Relaxed crystal structures

Na2CdGe2S6 (Cc), relaxed in r2SCAN+rVV10:
{"group": "Cc", "cell": {"a": 7.239, "b": 12.622, "c": 11.56, "beta": 98.57}, "sites": [["Na", "4a", 0, 0.007, 0], ["Na", "4a", 0.1112, 0.302, 0.6352], ["Cd", "4a", 0.172, 0.2511, 0.2903], ["Ge", "4a", 0.0472, 0.639, 0.5116], ["Ge", "4a", 0.3568, 0.024, 0.7642], ["S", "4a", 0.0942, 0.0563, 0.275], ["S", "4a", 0.1184, 0.4339, 0.8458], ["S", "4a", 0.3118, 0.3428, 0.1277], ["S", "4a", 0.3479, 0.1874, 0.8177], ["S", "4a", 0.3769, 0.2825, 0.4854], ["S", "4a", 0.3914, -0.0008, 0.5741]]}

Cs2GeS3 (Cmce), relaxed in r2SCAN+rVV10:
{"group": "Cmce", "cell": {"a": 6.982, "b": 14.01, "c": 16.179}, "sites": [["Cs", "8f", 0, 0.0675, 0.14], ["Cs", "8f", 0, 0.1331, 0.5662], ["Ge", "8f", 0, 0.2498, 0.3276], ["S", "8e", 0.25, 0.3139, 0.25], ["S", "8f", 0, 0.098, 0.3469], ["S", "8f", 0, 0.1628, 0.9384]]}

Na2GeS3 (P-1), relaxed in r2SCAN+rVV10:
{"group": "P-1", "cell": {"a": 5.91, "b": 7.028, "c": 7.545, "alpha": 91.02, "beta": 79.32, "gamma": 60.56}, "sites": [["Na", "2i", 0.0998, 0.0352, 0.1932], ["Na", "2i", 0.3417, 0.2862, 0.5874], ["Ge", "2i", 0.3997, 0.4369, 0.184], ["S", "2i", 0.2312, 0.5414, -0.0716], ["S", "2i", 0.1572, 0.6906, 0.4137], ["S", "2i", 0.4562, 0.9056, 0.7834]]}
